Relaxed point defects in DyRhO3 (Pnma)

Each is one defect in a periodic cell, named by the atoms that it adds and removes. Nearby atoms may have rearranged, and its site needn't be the most stable one. Unless it was free, the lattice is the bulk crystal's, which may come from another functional.

Dy in place of one O atom (Dy17O47Rh16, charge +2, atomic moments summing to 1 μB), loosely relaxed in r2SCAN:
80
Lattice="0 0 10.4219 -5.7567 -7.5664 5.2109 5.7567 -7.5664 5.2109" pbc="T T T"
Rh -2.853 -3.773 2.678
Dy -0.472 -1.857 2.783
O 1.169 -3.149 3.581
O -1.799 -3.301 4.351
O -0.268 -5.663 4.576
Rh 0.036 -3.735 5.205
Dy 3.277 -5.664 5.414
Dy -2.356 -5.572 5.46
O -3.907 -7.25 5.933
O 0.289 -1.845 5.904
O 1.763 -7.116 6.145
O 1.777 -4.211 6.129
O 4.548 -7.174 6.786
O -1.063 -7.157 6.866
O -1.02 -4.167 6.871
O -2.558 -9.506 7.095
O 3.162 -9.469 7.191
Rh -2.856 -7.628 7.692
Dy 0.454 -5.66 7.665
Rh 2.833 -7.573 7.831
O -3.205 -5.661 7.77
Rh 2.863 -3.766 7.809
Rh -2.854 -11.312 7.854
Dy -0.447 -9.462 7.857
Dy -0.519 -2.029 7.945
O 2.562 -5.668 8.473
O -4.725 -7.807 8.645
O 1.069 -10.904 8.662
O 1.05 -8.025 8.763
O 1.076 -3.364 8.761
O -1.768 -10.689 9.451
O 3.927 -8.057 9.494
O -1.935 -7.706 9.586
O -1.88 -3.528 9.609
Dy -4.094 -5.751 9.661
O -0.241 -5.653 9.77
O -0.327 -13.234 9.854
Dy 2.363 -9.45 10.286
Dy -3.334 -9.358 10.296
Rh -0.013 -0.101 10.334
Rh -0.047 -11.234 10.361
Rh 5.631 -7.584 10.412
Rh 0.003 -7.544 10.447
Rh 0.038 -3.773 10.467
Dy 3.34 -5.594 10.571
O 0.25 -9.409 11.11
O 0.295 -1.906 11.114
O 1.737 -11.634 11.237
Dy -1.918 -5.619 11.162
O -3.999 -7.065 11.41
O 1.783 -7.062 11.359
O 1.799 -4.221 11.381
O -1.117 -11.697 12.072
O 4.613 -7.018 12.056
Dy 0.375 -13.294 12.284
O -0.951 -7.173 12.299
O -0.926 -4.122 12.322
O -2.578 -9.436 12.365
O 3.126 -9.391 12.352
Rh 2.702 -11.234 13.032
Rh 2.901 -7.561 13.022
Dy 0.662 -5.662 13.02
Rh -2.868 -7.575 13.094
Dy -0.476 -9.49 13.207
O -3.166 -5.674 13.778
O 2.681 -5.653 13.779
O -4.692 -8.077 13.868
O 1.192 -8.165 14.002
O 4.016 -8.168 14.628
O -0.4 -13.238 14.673
O -1.81 -10.914 14.694
O -1.724 -8.131 14.68
Rh 0.015 -11.314 15.451
Dy -3.352 -9.466 15.456
Dy 2.47 -9.499 15.532
Rh 0.024 -7.598 15.609
O 0.326 -9.494 16.236
O 1.814 -11.873 16.573
O -1.123 -11.799 17.358
Dy 0.416 -13.193 18.194

Dy in place of one O atom (Dy17O47Rh16, charge +4, atomic moments summing to 0.9 μB), loosely relaxed in r2SCAN:
80
Lattice="0 0 10.4219 -5.7567 -7.5664 5.2109 5.7567 -7.5664 5.2109" pbc="T T T"
Dy -0.486 -1.929 2.782
O 1.185 -3.196 3.588
O -1.822 -3.351 4.374
O -0.267 -5.675 4.505
Dy -2.431 -5.676 5.184
Rh 0.026 -3.785 5.198
Dy 3.399 -5.673 5.265
O 0.319 -1.898 5.869
O 1.851 -7.127 6.07
O -4.09 -7.035 6.108
O 1.85 -4.22 6.071
O 4.578 -7.075 6.77
O -1.124 -7.083 6.856
O -1.124 -4.27 6.856
O -2.496 -9.524 7.061
O 3.17 -9.435 7.16
Dy 0.869 -5.674 7.474
Rh -3.138 -7.713 7.7
Rh -2.848 -11.299 7.808
Rh 2.918 -7.568 7.808
Rh 2.864 -11.27 7.871
Dy -0.422 -9.382 7.928
Dy -0.424 -1.968 7.928
Dy -1.751 -5.678 8.415
O 2.744 -5.675 8.51
O -4.855 -7.823 8.626
O 1.065 -7.896 8.723
O 1.063 -3.455 8.722
O 1.111 -10.79 8.752
O -1.723 -10.717 9.418
O 3.992 -8.036 9.478
O -1.944 -7.713 9.547
O -1.943 -3.64 9.546
O -0.282 -13.241 9.688
O -0.231 -5.675 9.875
Dy 2.385 -9.38 10.232
Dy -3.319 -9.389 10.314
Rh -0.015 -11.32 10.381
Rh 5.739 -7.575 10.425
Rh -0.015 -0.029 10.381
Rh -0.002 -7.583 10.475
Rh -0.002 -3.766 10.475
Dy 3.363 -5.674 10.619
O 0.292 -9.476 11.127
O 0.292 -1.873 11.127
Dy -2.379 -5.674 11.199
O 1.666 -11.882 11.318
O 1.787 -7.139 11.344
O 1.786 -4.209 11.345
O -4.02 -7.132 11.403
O -1.178 -11.838 11.983
O 4.656 -7.113 12.09
O -1.025 -7.184 12.249
O -1.024 -4.164 12.249
O 3.257 -9.393 12.275
O -2.587 -9.481 12.372
Dy 0.275 -13.24 12.844
Rh 2.621 -11.21 12.911
Dy 0.567 -5.675 12.893
Rh -2.84 -11.347 13.02
Rh 2.908 -7.616 13.019
Rh -2.894 -7.645 13.081
Dy -0.485 -9.421 13.205
O -3.178 -5.674 13.578
O 2.639 -5.674 13.642
O 0.904 -11.089 13.838
O 1.185 -8.152 14.009
O -4.646 -8.127 13.962
O 4.033 -8.2 14.629
O -1.765 -10.881 14.69
O -1.822 -8 14.795
O -0.287 -13.241 14.99
Dy -3.373 -9.537 15.441
Dy 2.438 -9.53 15.523
Rh -0.018 -11.341 15.636
Rh 0.026 -7.565 15.62
O 0.32 -9.451 16.291
O 1.737 -11.782 16.615
O -1.101 -11.803 17.301
Dy 0.417 -13.241 18.059

Rh in place of one O atom (Dy16O47Rh17, charge +1, atomic moments summing to 2 μB), loosely relaxed in r2SCAN:
80
Lattice="0 0 10.4219 -5.7567 -7.5664 5.2109 5.7567 -7.5664 5.2109" pbc="T T T"
Rh 2.887 -3.802 2.632
Dy -0.512 -1.956 2.771
O 1.081 -3.349 3.485
O -1.792 -3.366 4.324
O -0.257 -5.682 4.507
Rh 0.013 -7.557 5.233
Rh 0.038 -3.8 5.197
Dy -2.361 -5.689 5.366
Dy 3.356 -5.675 5.361
O 0.303 -1.896 5.872
O -3.932 -7.183 6.089
O 1.798 -7.126 6.132
O 1.816 -4.26 6.132
O 4.582 -7.18 6.842
O -1.056 -7.103 6.928
O -0.957 -4.243 6.877
O -2.555 -9.492 7.143
O 3.139 -9.462 7.177
Dy 0.533 -5.673 7.683
Rh 2.857 -11.351 7.836
Rh -2.828 -7.6 7.808
Rh 2.858 -7.577 7.842
Rh -2.789 -3.801 7.801
Dy -0.443 -1.91 7.939
Dy -0.472 -9.476 8.008
O -3.114 -5.701 8.47
O 2.636 -5.659 8.515
O 1.076 -10.907 8.75
O -4.663 -8.057 8.712
O 1.132 -3.308 8.74
O 1.1 -8.047 8.784
O -1.766 -8.058 9.5
O 3.968 -8.059 9.507
O -1.772 -3.333 9.519
O -1.79 -10.922 9.552
O -0.3 -13.253 9.74
O -0.29 -5.666 9.735
Dy -3.369 -9.474 10.23
Dy 2.397 -9.486 10.276
Rh 0.003 -11.372 10.448
Rh 5.748 -7.568 10.421
Rh -0.001 -7.548 10.427
Rh 0.022 -3.774 10.418
Rh -0.007 -0.022 10.39
Dy 3.359 -5.689 10.598
Dy -2.412 -5.613 10.556
O 0.288 -9.459 11.133
O 0.278 -1.894 11.113
O -3.992 -7.056 11.321
O 1.833 -4.195 11.32
O 1.792 -11.852 11.355
O 1.752 -7.056 11.381
O 4.659 -7.094 12.089
O -1.141 -6.998 12.098
O -1.094 -4.184 12.118
O -0.992 -11.825 12.192
O 3.22 -9.465 12.321
O -2.7 -9.416 12.308
Dy 0.489 -13.627 12.859
Dy 0.504 -5.581 12.853
Rh -2.833 -11.325 13.03
Rh 2.889 -7.576 13.028
Rh -2.96 -7.497 13.024
Dy -0.684 -9.012 13.114
Rh 0.755 -11.113 13.493
O 2.58 -5.696 13.731
O -3.215 -5.648 13.743
O -4.691 -8.014 13.923
O 1.147 -8.074 13.994
O -1.729 -10.708 14.645
O 3.997 -8.058 14.682
O -1.865 -7.873 14.778
O -0.31 -13.228 14.951
Dy -3.365 -9.426 15.511
Dy 2.447 -9.426 15.532
Rh -0.02 -11.274 15.635
O 0.312 -9.435 16.35
O 1.761 -11.785 16.566
O -1.133 -11.819 17.375
Dy 0.449 -13.213 18.079

Rh in place of one O atom (Dy16O47Rh17, charge +3), loosely relaxed in r2SCAN:
80
Lattice="0 0 10.4219 -5.7567 -7.5664 5.2109 5.7567 -7.5664 5.2109" pbc="T T T"
Rh 2.835 -3.81 2.631
Dy -0.465 -1.871 2.777
O 1.086 -3.3 3.503
O -1.754 -3.352 4.263
O -0.253 -5.69 4.502
Rh 0.006 -7.572 5.219
Rh 0.039 -3.791 5.165
Dy -2.37 -5.747 5.317
Dy 3.368 -5.593 5.346
O 0.28 -1.883 5.828
O -3.938 -7.18 6.108
O 1.801 -7.072 6.124
O 1.821 -4.184 6.116
O 4.598 -7.103 6.837
O -0.988 -4.244 6.763
O -1.076 -7.108 6.906
O -2.576 -9.496 7.159
O 3.181 -9.472 7.25
Rh -2.773 -3.782 7.633
Dy 0.497 -5.673 7.672
Rh -2.861 -7.595 7.811
Rh 2.873 -7.539 7.84
Dy -0.442 -1.852 7.918
Dy -0.497 -9.442 8.072
O -3.052 -5.671 8.415
O 2.598 -5.655 8.494
O 1.088 -10.902 8.741
O -4.685 -7.957 8.692
O 1.089 -3.304 8.734
O 1.102 -8.011 8.75
O -1.804 -3.262 9.45
O -1.795 -10.907 9.541
O -1.794 -8.002 9.544
O 3.973 -7.99 9.499
O -0.271 -5.692 9.735
O -0.274 -13.228 9.779
Dy 2.419 -9.457 10.189
Dy -3.358 -9.456 10.291
Rh 0.029 -11.345 10.449
Rh 0.033 -7.588 10.441
Rh -0.043 -3.787 10.403
Dy -2.315 -5.865 10.628
Dy 3.328 -5.686 10.563
O 0.349 -9.467 11.132
O 0.223 -1.901 11.099
O 1.792 -11.892 11.308
O -3.978 -7.154 11.342
O 1.776 -7.096 11.346
O 1.753 -4.235 11.344
O -1.159 -4.345 12.043
O 4.653 -7.118 12.079
O -0.983 -11.738 12.221
O 3.219 -9.446 12.246
O -1.043 -7.21 12.168
O -2.59 -9.459 12.354
Dy 0.459 -13.411 12.78
Dy 0.475 -5.69 12.85
Rh -2.859 -11.336 13.044
Rh -2.877 -7.581 13.044
Rh 2.871 -7.584 12.992
Rh -2.88 -3.821 13.036
Dy -0.527 -9.443 13.172
O -3.176 -5.697 13.703
O 2.552 -5.712 13.727
O -4.669 -7.993 13.929
O 1.138 -8.151 13.983
Rh 1.644 -11.513 14.58
O 4.037 -7.969 14.641
O -1.788 -8.028 14.739
O -1.814 -10.832 14.768
O -0.272 -13.184 14.96
Dy -3.404 -9.44 15.518
Rh -0.008 -15.102 15.613
Dy 2.535 -9.139 15.645
Rh -5.746 -7.567 15.618
Rh -0.132 -11.216 15.804
O 0.298 -9.393 16.417
O 1.69 -11.873 16.688
O -1.226 -11.884 17.406
Dy 0.447 -13.302 18.133

Rh in place of one O atom (Dy16O47Rh17, charge -1), loosely relaxed in r2SCAN:
80
Lattice="0 0 10.4219 -5.7567 -7.5664 5.2109 5.7567 -7.5664 5.2109" pbc="T T T"
Rh 2.865 -3.798 2.67
Dy -0.528 -1.933 2.772
O 1.061 -3.305 3.469
O -1.788 -3.355 4.317
O -0.274 -5.67 4.481
Rh 0.012 -7.55 5.22
Rh 0.052 -3.798 5.176
Dy 3.367 -5.68 5.385
Dy -2.349 -5.648 5.398
O 0.313 -1.902 5.899
O -3.939 -7.136 6.099
O 1.797 -7.127 6.131
O 1.803 -4.288 6.124
O -0.889 -4.302 6.847
O 4.601 -7.179 6.867
O -1.058 -7.125 6.93
O -2.581 -9.495 7.15
O 3.136 -9.468 7.123
Dy 0.538 -5.711 7.68
Rh 2.867 -11.349 7.823
Rh -2.833 -7.593 7.811
Rh 2.858 -7.596 7.835
Rh -2.697 -3.767 7.815
Dy -0.488 -9.517 7.973
Dy -0.438 -1.91 7.962
O -3.1 -5.693 8.464
O 2.631 -5.681 8.533
O 1.073 -10.923 8.72
O -4.665 -8.047 8.727
O 1.096 -8.078 8.767
O 1.129 -3.28 8.782
O -1.762 -8.073 9.488
O 3.97 -8.084 9.506
O -1.737 -3.328 9.55
O -1.829 -10.933 9.586
O -0.306 -13.257 9.718
O -0.282 -5.652 9.734
Dy -3.378 -9.467 10.234
Dy 2.384 -9.507 10.302
Rh -0.006 -11.372 10.429
Rh 0 -7.551 10.41
Rh 5.743 -7.573 10.436
Rh 0.03 -3.767 10.442
Rh -0.009 -0.012 10.399
Dy -2.407 -5.597 10.538
Dy 3.382 -5.635 10.62
O 0.257 -9.445 11.1
O 0.294 -1.88 11.135
O 1.842 -11.737 11.291
O -3.987 -7.04 11.325
O 1.773 -7.056 11.363
O 1.822 -4.214 11.362
O 4.665 -7.066 12.1
O -1.132 -7.023 12.09
O -1.089 -4.201 12.129
O -1.038 -11.829 12.176
O -2.697 -9.424 12.313
O 3.258 -9.431 12.314
Dy 0.503 -5.612 12.841
Dy 0.49 -13.556 12.907
Rh -2.861 -11.344 13.031
Rh 2.898 -7.56 13.032
Rh -2.943 -7.498 13.027
Dy -0.656 -9.12 13.149
Rh 0.775 -11.1 13.349
O 2.555 -5.69 13.769
O -3.198 -5.646 13.753
O -4.686 -8.005 13.931
O 1.135 -8.042 13.973
O -1.807 -10.79 14.707
O 3.987 -8.075 14.695
O -1.858 -7.893 14.772
O -0.316 -13.247 14.961
Dy 2.368 -9.502 15.461
Dy -3.365 -9.421 15.514
Rh -0.047 -11.302 15.623
O 0.271 -9.431 16.336
O 1.798 -11.746 16.517
O -1.145 -11.815 17.47
Dy 0.463 -13.172 18.058

Rh in place of one O atom (Dy16O47Rh17, charge +2, atomic moments summing to 1 μB), loosely relaxed in r2SCAN:
80
Lattice="0 0 10.4219 -5.7567 -7.5664 5.2109 5.7567 -7.5664 5.2109" pbc="T T T"
Dy -0.508 -1.962 2.763
O 1.085 -3.364 3.504
O -1.787 -3.368 4.319
O -0.246 -5.68 4.521
Rh 0.016 -7.559 5.24
Rh 0.035 -3.799 5.215
Dy -2.364 -5.706 5.35
Dy 3.346 -5.677 5.341
O 0.302 -1.898 5.871
O -3.928 -7.198 6.084
O 1.799 -7.12 6.133
O 1.831 -4.245 6.143
O 4.574 -7.166 6.828
O -1.051 -7.105 6.933
O -0.995 -4.231 6.878
O -2.552 -9.487 7.149
O 3.138 -9.459 7.192
Dy 0.532 -5.668 7.684
Rh -2.868 -11.361 7.839
Rh 2.852 -11.352 7.837
Rh -2.828 -7.602 7.806
Rh 2.861 -7.569 7.84
Rh -2.856 -3.806 7.78
Dy -0.453 -1.91 7.938
Dy -0.465 -9.452 8.016
O -3.116 -5.7 8.46
O 2.641 -5.653 8.507
O -4.658 -8.068 8.713
O 1.143 -3.32 8.721
O 1.071 -10.908 8.755
O 1.105 -8.035 8.786
O 3.977 -8.053 9.499
O -1.769 -8.047 9.501
O -1.796 -3.34 9.496
O -1.784 -10.922 9.55
O -0.299 -13.246 9.749
O -0.293 -5.666 9.736
Dy -3.359 -9.469 10.246
Dy 2.409 -9.473 10.263
Rh 5.75 -7.572 10.42
Rh -0.002 -7.545 10.427
Rh 0.019 -3.773 10.401
Rh -0.005 -0.02 10.385
Rh 0.014 -11.368 10.452
Dy 3.348 -5.7 10.592
Dy -2.417 -5.621 10.554
O 0.299 -9.459 11.123
O 0.269 -1.894 11.096
O 1.786 -11.878 11.334
O -3.99 -7.067 11.322
O 1.825 -4.188 11.318
O 1.745 -7.056 11.385
O 4.654 -7.106 12.082
O -1.142 -6.99 12.095
O -1.098 -4.172 12.105
O -0.931 -11.794 12.218
O 3.191 -9.472 12.329
O -2.681 -9.417 12.321
Dy 0.493 -13.664 12.864
Dy 0.496 -5.573 12.852
Rh -2.811 -11.321 13.041
Rh 2.886 -7.579 13.022
Rh -2.957 -7.5 13.024
Dy -0.659 -8.98 13.106
Rh 0.697 -11.147 13.53
O -3.22 -5.65 13.734
O 2.585 -5.694 13.712
O -4.692 -8.018 13.918
O 1.16 -8.078 14.01
O -1.716 -10.706 14.66
O 4.001 -8.048 14.676
O -1.856 -7.874 14.776
O -0.303 -13.228 14.964
Dy -3.363 -9.417 15.512
Dy 2.472 -9.405 15.548
Rh -0.018 -11.275 15.658
O 0.328 -9.435 16.355
O 1.738 -11.802 16.587
O -1.147 -11.827 17.353
Dy 0.442 -13.237 18.084
